Relaxed structures from a DFT study of an adlayer of NH2 on Co/Si-terminated CoSi2(110)

They can include metastable forms and reference structures, such as a clean host or a free molecule. Learned potentials proposed many of the starting structures, and made any amorphous part.

A slab (Co30H36N18Si60), relaxed in rev-vdW-DF2 with the first 54 atoms held:
144
Lattice="11.3475 0 0 -3.7825 10.6985 0 0 0 25" pbc="T T F"
Co 0 0 6
Si 6.935 0.446 6
Si 9.456 1.337 6
Co 5.043 1.783 6
Si 0.63 2.229 6
Si 3.152 3.12 6
Co -1.261 3.566 6
Si 5.674 4.012 6
Si 8.195 4.904 6
Co 3.783 5.349 6
Si -0.63 5.795 6
Si 1.891 6.687 6
Co -2.522 7.132 6
Si 4.413 7.578 6
Si 6.935 8.47 6
Co 2.522 8.915 6
Si -1.891 9.361 6
Si 0.63 10.253 6
Si 1.261 0.446 7.891
Co 8.195 0.892 7.891
Si 3.783 1.337 7.891
Si 6.304 2.229 7.891
Co 1.891 2.675 7.891
Si 8.826 3.12 7.891
Si 0 4.012 7.891
Co 6.935 4.458 7.891
Si 2.522 4.904 7.891
Si 5.043 5.795 7.891
Co 0.63 6.241 7.891
Si 7.565 6.687 7.891
Si -1.261 7.578 7.891
Co 5.674 8.024 7.891
Si 1.261 8.47 7.891
Si 3.782 9.361 7.891
Co -0.63 9.807 7.891
Si 6.304 10.253 7.891
Co 0 0 9.783
Si 6.935 0.446 9.783
Si 9.456 1.337 9.783
Co 5.043 1.783 9.783
Si 0.63 2.229 9.783
Si 3.152 3.12 9.783
Co -1.261 3.566 9.783
Si 5.674 4.012 9.783
Si 8.195 4.904 9.783
Co 3.783 5.349 9.783
Si -0.63 5.795 9.783
Si 1.891 6.687 9.783
Co -2.522 7.132 9.783
Si 4.413 7.578 9.783
Si 6.935 8.47 9.783
Co 2.522 8.915 9.783
Si -1.891 9.361 9.783
Si 0.63 10.253 9.783
Si 1.263 0.484 11.632
Si 3.733 1.362 11.605
Co 1.893 2.687 11.617
Si 8.824 3.098 11.628
Co 0.659 6.236 11.552
Si 7.553 6.679 11.633
Si -1.192 7.583 11.571
Si 1.27 8.414 11.608
Si 6.21 2.188 11.74
Si 0.038 4 11.681
Si 4.979 5.791 11.707
Si 3.735 9.294 11.69
Co -0.622 9.818 11.665
Si 6.348 10.316 11.677
Co 8.126 0.841 11.791
Si 2.518 4.937 11.786
Co 5.723 8.085 11.826
Co 6.869 4.424 11.872
Si -0.588 5.787 13.296
Si 0.738 10.148 13.319
Si 8.402 5.022 13.376
Co -2.41 7.179 13.378
Si -1.946 9.348 13.354
Si 6.75 0.378 13.493
Si 9.381 1.305 13.503
Si 3.04 3.164 13.474
Co 0.078 0.311 13.63
Co 4.784 1.619 13.592
Co -1.244 3.557 13.578
Si 5.532 3.772 13.615
Si 4.511 7.647 13.569
Co 2.443 8.613 13.593
Si 7.142 8.576 13.552
Co 3.74 5.36 13.831
H 6.178 6.06 14.17
H 7.737 2.846 14.431
N 8.72 2.604 14.593
N 5.279 6.36 14.558
H 2.492 0.485 14.738
Si 2.002 6.652 14.652
N -2.046 10.484 14.748
N 9.804 0.141 14.81
N 0.337 6.174 14.75
N 0.885 9.14 14.799
H 5.512 9.956 14.829
N 2.115 2.741 14.927
N 8.315 5.841 15.014
H 0.145 8.445 14.954
N 4.004 8.604 15.014
Si 0.514 2.123 15.066
N 7.021 0.424 15.279
N 6.12 3.754 15.338
H 3.757 9.611 15.254
N -0.36 3.653 15.401
H 7.662 6.56 15.397
N 6.963 8.279 15.372
H 2.779 2.202 15.506
H 0.263 4.47 15.458
N 4.501 1.367 15.634
H 8.865 2.551 15.607
H 6.892 4.376 15.6
H -0.168 6.409 15.609
H 5.36 6.421 15.574
H 6.118 0.768 15.698
H 7.822 0.917 15.657
H 6.233 2.824 15.742
H 9.036 5.58 15.691
H 6.02 8.436 15.743
H 1.156 9.627 15.659
H -2.101 10.059 15.683
H 9.986 0.459 15.772
H 3.8 8.021 15.836
N 3.604 4.793 15.851
H 7.577 8.932 15.865
H 2.822 4.135 15.992
H 4.528 4.313 15.959
H 3.939 0.62 16.053
H -1.039 3.675 16.166
H -1.8 7.936 16.227
H 4.413 2.17 16.265
H 3.535 5.597 16.487
N 2.209 7.014 16.468
N 0.236 1.435 16.694
H 1.947 7.963 16.74
H 0.664 0.549 16.959
H 1.69 6.377 17.081
N -1.758 8.466 17.112
H 0.338 2.094 17.468
H -0.8 8.409 17.467
H -2.361 7.979 17.779

A slab (Co30H36N18Si60), relaxed in rev-vdW-DF2 with the first 54 atoms held:
144
Lattice="11.3475 0 0 -3.7825 10.6985 0 0 0 25" pbc="T T F"
Co 0 0 6
Si 6.935 0.446 6
Si 9.456 1.337 6
Co 5.043 1.783 6
Si 0.63 2.229 6
Si 3.152 3.12 6
Co -1.261 3.566 6
Si 5.674 4.012 6
Si 8.195 4.904 6
Co 3.783 5.349 6
Si -0.63 5.795 6
Si 1.891 6.687 6
Co -2.522 7.132 6
Si 4.413 7.578 6
Si 6.935 8.47 6
Co 2.522 8.915 6
Si -1.891 9.361 6
Si 0.63 10.253 6
Si 1.261 0.446 7.891
Co 8.195 0.892 7.891
Si 3.783 1.337 7.891
Si 6.304 2.229 7.891
Co 1.891 2.675 7.891
Si 8.826 3.12 7.891
Si 0 4.012 7.891
Co 6.935 4.458 7.891
Si 2.522 4.904 7.891
Si 5.043 5.795 7.891
Co 0.63 6.241 7.891
Si 7.565 6.687 7.891
Si -1.261 7.578 7.891
Co 5.674 8.024 7.891
Si 1.261 8.47 7.891
Si 3.782 9.361 7.891
Co -0.63 9.807 7.891
Si 6.304 10.253 7.891
Co 0 0 9.783
Si 6.935 0.446 9.783
Si 9.456 1.337 9.783
Co 5.043 1.783 9.783
Si 0.63 2.229 9.783
Si 3.152 3.12 9.783
Co -1.261 3.566 9.783
Si 5.674 4.012 9.783
Si 8.195 4.904 9.783
Co 3.783 5.349 9.783
Si -0.63 5.795 9.783
Si 1.891 6.687 9.783
Co -2.522 7.132 9.783
Si 4.413 7.578 9.783
Si 6.935 8.47 9.783
Co 2.522 8.915 9.783
Si -1.891 9.361 9.783
Si 0.63 10.253 9.783
Si 1.312 0.45 11.533
Si 7.5 6.712 11.514
Si 3.726 1.322 11.588
Co 1.877 2.65 11.626
Si 5.025 5.788 11.646
Si 1.21 8.447 11.597
Si 3.768 9.413 11.602
Si 6.269 2.296 11.7
Si 8.836 3.126 11.659
Si 2.577 4.883 11.683
Co 0.646 6.118 11.655
Si -1.313 7.422 11.677
Co 5.684 8.069 11.743
Si 6.429 10.23 11.679
Co 8.223 0.899 11.838
Si -0.071 3.917 11.773
Co 6.984 4.522 11.925
Co -0.751 9.693 11.916
Si 4.247 7.641 13.284
Si 1.935 6.824 13.444
Co 8.627 6.805 13.372
Si 0.702 10.404 13.369
Si 6.732 0.589 13.506
Si 9.706 0.946 13.518
Co 4.8 1.932 13.503
Si 7.059 8.49 13.548
Co 2.486 9.032 13.463
Co -3.302 10.691 13.514
Si 0.555 2.244 13.64
H 1.595 4.312 13.611
Co 9.984 3.245 13.682
Si 5.693 4.371 13.692
Co 3.802 5.428 13.681
Si -0.754 5.633 13.739
H -0.036 7.885 13.702
Si -1.943 8.888 13.728
Si 8.245 4.64 13.764
N 0.323 7.072 14.228
N 1.551 3.648 14.406
N 3.997 8.679 14.727
H 2.582 1.1 14.914
H 8.105 2.281 14.928
N 5.739 3.082 14.926
N 8.441 3.254 14.913
Si 3.244 3.507 14.868
N 5.371 5.703 14.912
H 4.668 9.47 14.855
N 1.057 9.599 14.933
N 3.415 1.724 14.991
H 5.789 6.66 14.98
H 0.973 4.155 15.111
N 8.162 5.883 15.124
N 2.52 6.105 15.08
N 9.433 0.223 15.152
H 6.696 2.866 15.178
H 0.319 7.36 15.208
N -0.347 2.551 15.326
N 6.633 8.194 15.306
H 0.266 9.071 15.348
N 6.94 0.797 15.369
N 1.033 0.148 15.473
N -1.429 8.578 15.466
H 10.357 0.059 15.563
H 1.772 5.644 15.61
H 7.284 6.04 15.613
H 3.765 8.285 15.642
H 1.506 10.168 15.647
N -0.411 5.291 15.7
H 3.022 6.725 15.715
H 8.791 0.697 15.792
H 6.077 1.156 15.775
H 3.905 1.406 15.832
H 10.363 1.888 15.758
H 5.27 3.323 15.816
H 8.942 5.795 15.778
H -1.866 7.737 15.845
H 7.515 8.084 15.813
H 6.1 8.931 15.764
H 3.359 10.586 15.787
H 0.714 1.019 15.9
H 8.676 3.524 15.87
H 5.157 5.384 15.862
H 0.014 3.18 16.042
H -3.146 10.083 16.03
H -1.613 9.397 16.054
H -0.979 4.599 16.191
H -0.368 6.119 16.309
N 3.471 3.822 16.61
H 3.242 4.739 16.987
H 3.152 3.095 17.251

A slab (Co30H38N19Si60), relaxed in rev-vdW-DF2 with the first 54 atoms held:
147
Lattice="11.3475 0 0 -3.7825 10.6985 0 0 0 25" pbc="T T F"
Co 0 0 6
Si 6.935 0.446 6
Si 9.456 1.337 6
Co 5.043 1.783 6
Si 0.63 2.229 6
Si 3.152 3.12 6
Co -1.261 3.566 6
Si 5.674 4.012 6
Si 8.195 4.904 6
Co 3.783 5.349 6
Si -0.63 5.795 6
Si 1.891 6.687 6
Co -2.522 7.132 6
Si 4.413 7.578 6
Si 6.935 8.47 6
Co 2.522 8.915 6
Si -1.891 9.361 6
Si 0.63 10.253 6
Si 1.261 0.446 7.891
Co 8.195 0.892 7.891
Si 3.783 1.337 7.891
Si 6.304 2.229 7.891
Co 1.891 2.675 7.891
Si 8.826 3.12 7.891
Si 0 4.012 7.891
Co 6.935 4.458 7.891
Si 2.522 4.904 7.891
Si 5.043 5.795 7.891
Co 0.63 6.241 7.891
Si 7.565 6.687 7.891
Si -1.261 7.578 7.891
Co 5.674 8.024 7.891
Si 1.261 8.47 7.891
Si 3.782 9.361 7.891
Co -0.63 9.807 7.891
Si 6.304 10.253 7.891
Co 0 0 9.783
Si 6.935 0.446 9.783
Si 9.456 1.337 9.783
Co 5.043 1.783 9.783
Si 0.63 2.229 9.783
Si 3.152 3.12 9.783
Co -1.261 3.566 9.783
Si 5.674 4.012 9.783
Si 8.195 4.904 9.783
Co 3.783 5.349 9.783
Si -0.63 5.795 9.783
Si 1.891 6.687 9.783
Co -2.522 7.132 9.783
Si 4.413 7.578 9.783
Si 6.935 8.47 9.783
Co 2.522 8.915 9.783
Si -1.891 9.361 9.783
Si 0.63 10.253 9.783
Si 3.646 1.241 11.435
Si 0.043 4.104 11.508
Si 6.286 2.254 11.618
Co 1.986 2.672 11.624
Si 2.589 4.918 11.63
Si -1.23 7.527 11.581
Si 1.198 0.434 11.701
Si 8.871 3.082 11.677
Si 5.019 5.758 11.662
Si 7.545 6.715 11.665
Si 1.25 8.457 11.651
Si 3.702 9.375 11.69
Co -0.662 9.752 11.703
Si 6.29 10.286 11.689
Co 8.118 0.894 11.791
Co 6.969 4.453 11.812
Co 0.671 6.201 11.804
Co 5.609 8.03 11.838
H 0.787 2.185 13.018
N 0.563 3.242 13.022
Co 4.663 1.903 13.26
Si 8.429 4.977 13.356
Si -2.041 9.327 13.355
Si 0.604 10.378 13.421
Si 6.602 0.596 13.504
Co -2.443 7.165 13.473
Si 4.271 7.667 13.547
Si 7.034 8.46 13.547
Si 9.295 1.325 13.572
H 1.253 3.792 13.559
Si 5.796 3.772 13.622
Co 3.811 4.931 13.564
Si -0.566 5.926 13.636
Si 2.043 6.553 13.615
Co 2.388 8.895 13.554
Co 11.312 0.06 13.681
Co 10.129 3.424 13.766
H -0.203 8.027 14.16
H 5.919 6.175 14.379
N 4.913 6.284 14.515
Si 3.261 2.789 14.607
N -0.841 7.375 14.63
H 5.279 9.824 14.589
N 5.81 10.681 14.734
N 8.773 2.573 14.834
H 7.816 2.962 14.854
N 8.138 5.803 14.949
N -2.203 10.219 14.904
Si 0.154 1.846 15.043
N -0.407 4.716 15.034
N 0.922 9.536 14.989
H 2.243 0.283 15.078
N 3.848 8.688 15.059
N 6.818 0.643 15.329
N 6.296 3.772 15.339
H 0.575 4.605 15.316
H 7.422 6.506 15.266
N 6.764 8.107 15.34
H 3.648 9.683 15.319
N 1.732 2.448 15.419
N 1.719 6.349 15.441
H 0.254 8.911 15.45
H 4.768 6.285 15.53
N 3.552 4.218 15.595
H 9.602 0.185 15.738
H 7.629 1.142 15.682
H 6.962 4.434 15.742
H 8.867 5.761 15.662
H 0.836 6.812 15.7
H 5.833 8.347 15.696
H 1.495 10.043 15.666
H 6 1.074 15.774
H 9.085 2.414 15.802
H 3.489 8.122 15.832
H -2.309 9.672 15.772
H 4.491 4.415 15.945
H -0.888 5.043 15.877
H 7.454 8.61 15.903
H 5.979 3.036 15.969
H 2.778 4.773 15.983
H 2.455 6.817 15.976
H 1.792 2.774 16.387
H -1.547 7.802 16.451
N -0.545 1.647 16.698
H 3.943 1.07 17.08
H -0.183 0.825 17.191
H -0.396 2.453 17.312
N -2.007 8.234 17.284
N 4.635 1.648 17.569
H 4.176 2.545 17.746
H 8.662 7.564 17.657
H -1.293 8.367 18.004
H 4.816 1.207 18.474

A slab (Co30H38N19Si60), relaxed in rev-vdW-DF2 with the first 54 atoms held:
147
Lattice="11.3475 0 0 -3.7825 10.6985 0 0 0 25" pbc="T T F"
Co 0 0 6
Si 6.935 0.446 6
Si 9.456 1.337 6
Co 5.043 1.783 6
Si 0.63 2.229 6
Si 3.152 3.12 6
Co -1.261 3.566 6
Si 5.674 4.012 6
Si 8.195 4.904 6
Co 3.783 5.349 6
Si -0.63 5.795 6
Si 1.891 6.687 6
Co -2.522 7.132 6
Si 4.413 7.578 6
Si 6.935 8.47 6
Co 2.522 8.915 6
Si -1.891 9.361 6
Si 0.63 10.253 6
Si 1.261 0.446 7.891
Co 8.195 0.892 7.891
Si 3.783 1.337 7.891
Si 6.304 2.229 7.891
Co 1.891 2.675 7.891
Si 8.826 3.12 7.891
Si 0 4.012 7.891
Co 6.935 4.458 7.891
Si 2.522 4.904 7.891
Si 5.043 5.795 7.891
Co 0.63 6.241 7.891
Si 7.565 6.687 7.891
Si -1.261 7.578 7.891
Co 5.674 8.024 7.891
Si 1.261 8.47 7.891
Si 3.782 9.361 7.891
Co -0.63 9.807 7.891
Si 6.304 10.253 7.891
Co 0 0 9.783
Si 6.935 0.446 9.783
Si 9.456 1.337 9.783
Co 5.043 1.783 9.783
Si 0.63 2.229 9.783
Si 3.152 3.12 9.783
Co -1.261 3.566 9.783
Si 5.674 4.012 9.783
Si 8.195 4.904 9.783
Co 3.783 5.349 9.783
Si -0.63 5.795 9.783
Si 1.891 6.687 9.783
Co -2.522 7.132 9.783
Si 4.413 7.578 9.783
Si 6.935 8.47 9.783
Co 2.522 8.915 9.783
Si -1.891 9.361 9.783
Si 0.63 10.253 9.783
Si 0.219 4.149 11.297
Si 3.758 1.305 11.591
Co 1.986 2.655 11.581
Co 0.692 6.261 11.605
Si -1.225 7.541 11.552
Si 1.322 8.447 11.595
Si 1.244 0.473 11.68
Si 6.207 2.139 11.742
Si 2.639 4.918 11.733
Si 5.014 5.767 11.669
Si 7.536 6.641 11.664
Si 3.745 9.321 11.707
Co -0.616 9.784 11.692
Si 6.326 10.327 11.696
Si 8.838 3.105 11.751
Co 5.665 8.043 11.786
Co 8.141 0.878 11.872
Co 6.868 4.373 11.872
H 0.557 2.569 12.872
N 0.225 3.587 12.989
Co -2.443 7.199 13.394
Si 7.114 8.553 13.441
Si -1.95 9.352 13.38
Si 0.742 10.07 13.364
Si 3.078 3.057 13.511
H 0.965 4.111 13.476
Si 8.265 4.968 13.526
H 0.279 7.267 13.518
Co 0.041 0.142 13.63
Si 6.746 0.338 13.559
Co 4.725 1.513 13.615
Si 5.564 3.628 13.602
Si 4.474 7.579 13.569
Co 2.494 8.643 13.595
Si 9.325 1.346 13.682
N 0.529 6.279 13.658
Co 3.86 5.207 13.783
Co 10.034 3.484 14.041
H 6.235 6.053 14.08
Si -1.029 5.835 14.313
Si 2.15 6.478 14.302
N 5.329 6.297 14.487
N 9.771 0.02 14.827
H 2.4 0.462 14.848
N 0.904 9.061 14.846
H 5.453 9.85 14.796
N -2.093 10.416 14.827
Si 0.33 2.016 14.919
N 1.913 2.778 14.895
N 8.732 2.494 15.035
H 7.751 2.809 15.033
H 0.129 8.413 15.048
N 3.996 8.504 15.082
N 7.068 8.161 15.242
N 6.054 3.428 15.303
N 7.857 5.384 15.308
N 6.974 0.31 15.367
H 3.742 9.508 15.352
H 5.453 6.323 15.5
H 7.695 6.391 15.502
N 4.368 1.222 15.606
N -0.612 4.679 15.622
H 6.127 8.218 15.649
H 2.436 2.398 15.689
H 6.66 4.153 15.722
H 7.636 8.852 15.735
H 1.247 9.497 15.706
H 9.917 0.278 15.81
H 6.054 0.616 15.761
H 7.71 0.893 15.753
H 5.947 2.531 15.771
N 3.713 4.695 15.846
H -2.145 9.964 15.752
H 4.522 4.032 15.907
H 0.387 4.738 15.873
H 3.687 7.903 15.853
H 3.856 0.41 15.959
H 9.047 2.279 15.989
H 8.462 4.972 16.017
H 2.808 4.287 16.095
N 1.703 6.425 16.071
H 4.07 2.005 16.195
H 0.882 6.989 16.305
H -1.743 7.838 16.439
H -1.161 4.595 16.479
H 3.916 5.464 16.488
N -0.007 1.669 16.646
H 2.389 6.592 16.808
H 0.484 0.865 17.047
H 0.122 2.46 17.28
N -1.848 8.47 17.251
H -0.955 8.483 17.751
H -2.532 8.03 17.873

A slab (Co30H38N19Si60), relaxed in rev-vdW-DF2 with the first 54 atoms held:
147
Lattice="11.3475 0 0 -3.7825 10.6985 0 0 0 25" pbc="T T F"
Co 0 0 6
Si 6.935 0.446 6
Si 9.456 1.337 6
Co 5.043 1.783 6
Si 0.63 2.229 6
Si 3.152 3.12 6
Co -1.261 3.566 6
Si 5.674 4.012 6
Si 8.195 4.904 6
Co 3.783 5.349 6
Si -0.63 5.795 6
Si 1.891 6.687 6
Co -2.522 7.132 6
Si 4.413 7.578 6
Si 6.935 8.47 6
Co 2.522 8.915 6
Si -1.891 9.361 6
Si 0.63 10.253 6
Si 1.261 0.446 7.891
Co 8.195 0.892 7.891
Si 3.783 1.337 7.891
Si 6.304 2.229 7.891
Co 1.891 2.675 7.891
Si 8.826 3.12 7.891
Si 0 4.012 7.891
Co 6.935 4.458 7.891
Si 2.522 4.904 7.891
Si 5.043 5.795 7.891
Co 0.63 6.241 7.891
Si 7.565 6.687 7.891
Si -1.261 7.578 7.891
Co 5.674 8.024 7.891
Si 1.261 8.47 7.891
Si 3.782 9.361 7.891
Co -0.63 9.807 7.891
Si 6.304 10.253 7.891
Co 0 0 9.783
Si 6.935 0.446 9.783
Si 9.456 1.337 9.783
Co 5.043 1.783 9.783
Si 0.63 2.229 9.783
Si 3.152 3.12 9.783
Co -1.261 3.566 9.783
Si 5.674 4.012 9.783
Si 8.195 4.904 9.783
Co 3.783 5.349 9.783
Si -0.63 5.795 9.783
Si 1.891 6.687 9.783
Co -2.522 7.132 9.783
Si 4.413 7.578 9.783
Si 6.935 8.47 9.783
Co 2.522 8.915 9.783
Si -1.891 9.361 9.783
Si 0.63 10.253 9.783
Si 3.736 1.277 11.525
Si 0.041 4.074 11.499
Si 2.504 4.967 11.526
Si 8.818 3.068 11.646
Si -1.215 7.562 11.602
Si 1.222 8.442 11.624
Si 1.211 0.469 11.691
Si 6.201 2.14 11.671
Co 1.987 2.678 11.666
Si 4.985 5.813 11.69
Si 7.597 6.703 11.667
Si 3.769 9.31 11.656
Si 6.307 10.303 11.68
Co 8.067 0.86 11.755
Co 6.9 4.436 11.835
Co 0.652 6.182 11.767
Co -0.641 9.81 11.792
Co 5.728 8.021 11.913
N 0.453 3.207 13.048
H 0.665 2.179 13.161
Si 3.351 3.503 13.256
Si 8.402 4.977 13.352
Co 2.45 8.677 13.448
Si -2.09 9.424 13.375
Si 6.568 0.329 13.489
Si 9.167 1.323 13.536
Co 4.645 1.645 13.51
Si 5.67 3.691 13.471
Co -2.406 7.173 13.505
H 1.039 3.807 13.629
Si -0.593 5.829 13.579
Co 2.871 5.896 13.586
Si 4.399 7.615 13.624
Si 7.069 8.472 13.649
Co 11.26 0.152 13.71
Co 10.009 3.36 13.813
Si 0.648 9.963 13.767
H 5.225 9.802 14.176
H 7.577 2.931 14.537
Si 1.339 7.161 14.637
H -0.694 8.153 14.61
N 5.717 10.605 14.574
N 8.518 2.58 14.73
N 2.667 4.246 14.743
H 5.114 5.503 14.818
N 4.458 6.286 14.819
N -0.475 7.171 14.827
N 8.049 5.797 14.923
N -2.285 10.409 14.881
H 2.211 0.457 15.003
N -0.502 4.665 15.047
N 3.788 8.675 15.034
N 5.96 3.892 15.21
H 7.258 6.424 15.189
N 6.845 0.53 15.315
N 3.807 1.689 15.322
H 1.926 3.734 15.256
H 3.826 9.674 15.295
Si -0.212 1.764 15.417
H 0.413 4.431 15.438
H 3.389 4.439 15.445
N 6.754 8.132 15.407
H 6.851 1.509 15.593
H 6.729 4.45 15.589
N 0.444 9.787 15.575
H 5.628 10.55 15.587
H 5.985 0.128 15.723
H 8.636 2.552 15.747
H 8.696 5.735 15.71
H 3.867 2.607 15.768
H -1.014 5.076 15.831
H 4.359 6.577 15.794
H 3.344 8.194 15.824
H 5.838 8.405 15.773
H -2.451 9.921 15.772
H 4.28 1.02 15.936
H 5.553 3.213 15.851
H 2.117 1.994 16.043
H 7.494 8.477 16.027
H 0.955 9.039 16.044
H -0.419 9.979 16.078
N 1.174 2.384 16.274
N 1.684 6.985 16.401
H -1.476 7.747 16.604
H 2.414 6.333 16.689
N 10.123 1.505 16.847
H 9.181 1.117 16.881
H 0.857 6.83 16.981
H 1.08 2.604 17.267
N -1.985 8.278 17.337
H 10.596 1.361 17.737
H -2.595 7.623 17.833
H -1.289 8.601 18.014

A slab (Co30H38N19Si60), relaxed in rev-vdW-DF2 with the first 54 atoms held:
147
Lattice="11.3475 0 0 -3.7825 10.6985 0 0 0 25" pbc="T T F"
Co 0 0 6
Si 6.935 0.446 6
Si 9.456 1.337 6
Co 5.043 1.783 6
Si 0.63 2.229 6
Si 3.152 3.12 6
Co -1.261 3.566 6
Si 5.674 4.012 6
Si 8.195 4.904 6
Co 3.783 5.349 6
Si -0.63 5.795 6
Si 1.891 6.687 6
Co -2.522 7.132 6
Si 4.413 7.578 6
Si 6.935 8.47 6
Co 2.522 8.915 6
Si -1.891 9.361 6
Si 0.63 10.253 6
Si 1.261 0.446 7.891
Co 8.195 0.892 7.891
Si 3.783 1.337 7.891
Si 6.304 2.229 7.891
Co 1.891 2.675 7.891
Si 8.826 3.12 7.891
Si 0 4.012 7.891
Co 6.935 4.458 7.891
Si 2.522 4.904 7.891
Si 5.043 5.795 7.891
Co 0.63 6.241 7.891
Si 7.565 6.687 7.891
Si -1.261 7.578 7.891
Co 5.674 8.024 7.891
Si 1.261 8.47 7.891
Si 3.782 9.361 7.891
Co -0.63 9.807 7.891
Si 6.304 10.253 7.891
Co 0 0 9.783
Si 6.935 0.446 9.783
Si 9.456 1.337 9.783
Co 5.043 1.783 9.783
Si 0.63 2.229 9.783
Si 3.152 3.12 9.783
Co -1.261 3.566 9.783
Si 5.674 4.012 9.783
Si 8.195 4.904 9.783
Co 3.783 5.349 9.783
Si -0.63 5.795 9.783
Si 1.891 6.687 9.783
Co -2.522 7.132 9.783
Si 4.413 7.578 9.783
Si 6.935 8.47 9.783
Co 2.522 8.915 9.783
Si -1.891 9.361 9.783
Si 0.63 10.253 9.783
Si 0.245 4.138 11.289
Co 2.016 2.637 11.562
Co 0.692 6.258 11.578
Si -1.255 7.53 11.591
Si 1.302 8.466 11.605
Si 3.769 9.306 11.646
Si 1.247 0.461 11.687
Si 3.799 1.303 11.703
Si 6.222 2.19 11.735
Si 8.84 3.114 11.7
Si 2.648 4.905 11.742
Si 4.997 5.768 11.71
Si 7.548 6.655 11.662
Co -0.635 9.787 11.69
Si 6.331 10.315 11.693
Co 8.143 0.899 11.813
Co 5.656 8.031 11.828
Co 6.861 4.386 11.854
H 0.536 2.535 12.847
N 0.236 3.56 12.977
Si 6.716 0.262 13.338
Si 8.262 4.961 13.436
Si -1.971 9.306 13.408
Si 0.63 10.142 13.399
Si 3.124 2.963 13.51
H 1.007 4.042 13.464
Co -2.463 7.148 13.468
H 0.318 7.312 13.534
Si 7.091 8.532 13.526
Co 0.025 0.117 13.613
Si 9.309 1.401 13.643
N 0.605 6.327 13.591
Si 4.4 7.656 13.584
Co 2.474 8.745 13.606
Si 5.636 3.698 13.684
Co 3.837 5.121 13.779
Co 4.867 1.542 13.92
Co 10.027 3.521 14.028
Si -0.945 5.787 14.126
Si 2.216 6.522 14.246
H 6.09 6.135 14.327
N 5.138 6.38 14.595
H 5.437 9.879 14.619
N 9.705 0.058 14.758
N 0.816 9.069 14.844
Si 0.338 1.981 14.874
N 1.925 2.699 14.854
N -2.135 10.367 14.866
H 2.374 0.389 14.991
N 6.555 0.839 15.007
N 7.975 5.851 15.041
H 0.041 8.4 14.988
N 8.765 2.505 15.078
N 3.862 8.703 15.117
H 7.872 3.031 15.177
H 7.447 6.74 15.325
H 7.277 1.451 15.389
N 6.295 3.693 15.38
N 6.86 8.259 15.369
H 3.991 9.661 15.439
H 2.54 2.149 15.538
N -0.616 4.758 15.573
H 5.112 6.459 15.613
H 6.152 0.241 15.725
H 5.911 8.404 15.726
H 1.034 9.507 15.744
H 9.844 0.244 15.758
N 3.991 1.367 15.798
H 6.656 4.536 15.833
H 0.369 4.599 15.806
N 3.628 4.596 15.828
H 8.544 5.551 15.836
H -2.224 9.863 15.761
H 3.486 8.125 15.883
H 7.471 8.91 15.866
H 9.154 2.234 15.991
H 6.01 2.953 16.017
H 2.814 3.976 15.959
H 4.504 4.106 16.044
N 1.996 6.708 16.066
H 4.102 0.433 16.214
H 1.323 7.439 16.301
H -1.789 7.723 16.275
H -1.19 4.685 16.416
H 3.547 5.429 16.418
H 4.454 1.985 16.479
N -0.046 1.651 16.604
H 1.703 5.883 16.593
H 0.547 0.928 17.022
H 0.03 2.474 17.208
N -1.88 8.227 17.174
H -2.633 7.769 17.695
H -1.017 8.078 17.703
